Relaxed crystal structures

Hf2Zr3N4 (C2/m), relaxed in r2SCAN:
{"group": "C2/m", "cell": {"a": 10.249, "b": 4.555, "c": 7.204, "beta": 134.96}, "sites": [["Zr", "2b", 0, 0.5, 0], ["Zr", "4i", 0.1081, 0, 0.4149], ["Hf", "4i", 0.31, 0, 0.204], ["N", "4i", 0.1977, 0, 0.8029], ["N", "4i", 0.4043, 0, 0.5974]]}

Ce4MgN5 (I4/mmm), relaxed in r2SCAN:
{"group": "I4/mmm", "cell": {"a": 3.549, "c": 24.291}, "sites": [["Ce", "4e", 0, 0, 0.1975], ["Ce", "4e", 0, 0, 0.4085], ["Mg", "2a", 0, 0, 0], ["N", "2b", 0, 0, 0.5], ["N", "4e", 0, 0, 0.093], ["N", "4e", 0, 0, 0.3032]]}

Ca2LaN2 (R-3m), relaxed in r2SCAN:
{"group": "R-3m", "cell": {"a": 3.674, "c": 28.602}, "sites": [["Ca", "6c", 0, 0, 0.2362], ["La", "3a", 0, 0, 0], ["N", "6c", 0, 0, 0.3875]]}

LiV2N3 (Cmcm), relaxed in r2SCAN:
{"group": "Cmcm", "cell": {"a": 9.947, "b": 5.942, "c": 4.113}, "sites": [["Li", "4c", 0, 0.155, 0.25], ["V", "8g", 0.1653, 0.6637, 0.25], ["N", "4c", 0, 0.7906, 0.25], ["N", "8g", 0.1791, 0.3458, 0.25]]}

LiV2N3 (C2/m), relaxed in r2SCAN:
{"group": "C2/m", "cell": {"a": 4.942, "b": 8.575, "c": 4.979, "beta": 109.03}, "sites": [["Li", "4g", 0, 0.1639, 0], ["V", "2b", 0, 0.5, 0], ["V", "2c", 0, 0, 0.5], ["V", "4h", 0, 0.6774, 0.5], ["N", "4i", 0.2629, 0, 0.2653], ["N", "8j", 0.2492, 0.3366, 0.2549]]}

Ce4MgN5 (I4/m), relaxed in r2SCAN:
{"group": "I4/m", "cell": {"a": 7.894, "c": 4.995}, "sites": [["Mg", "2a", 0, 0, 0], ["Ce", "8h", 0.3995, 0.204, 0], ["N", "2b", 0, 0, 0.5], ["N", "8h", 0.3001, 0.8978, 0]]}
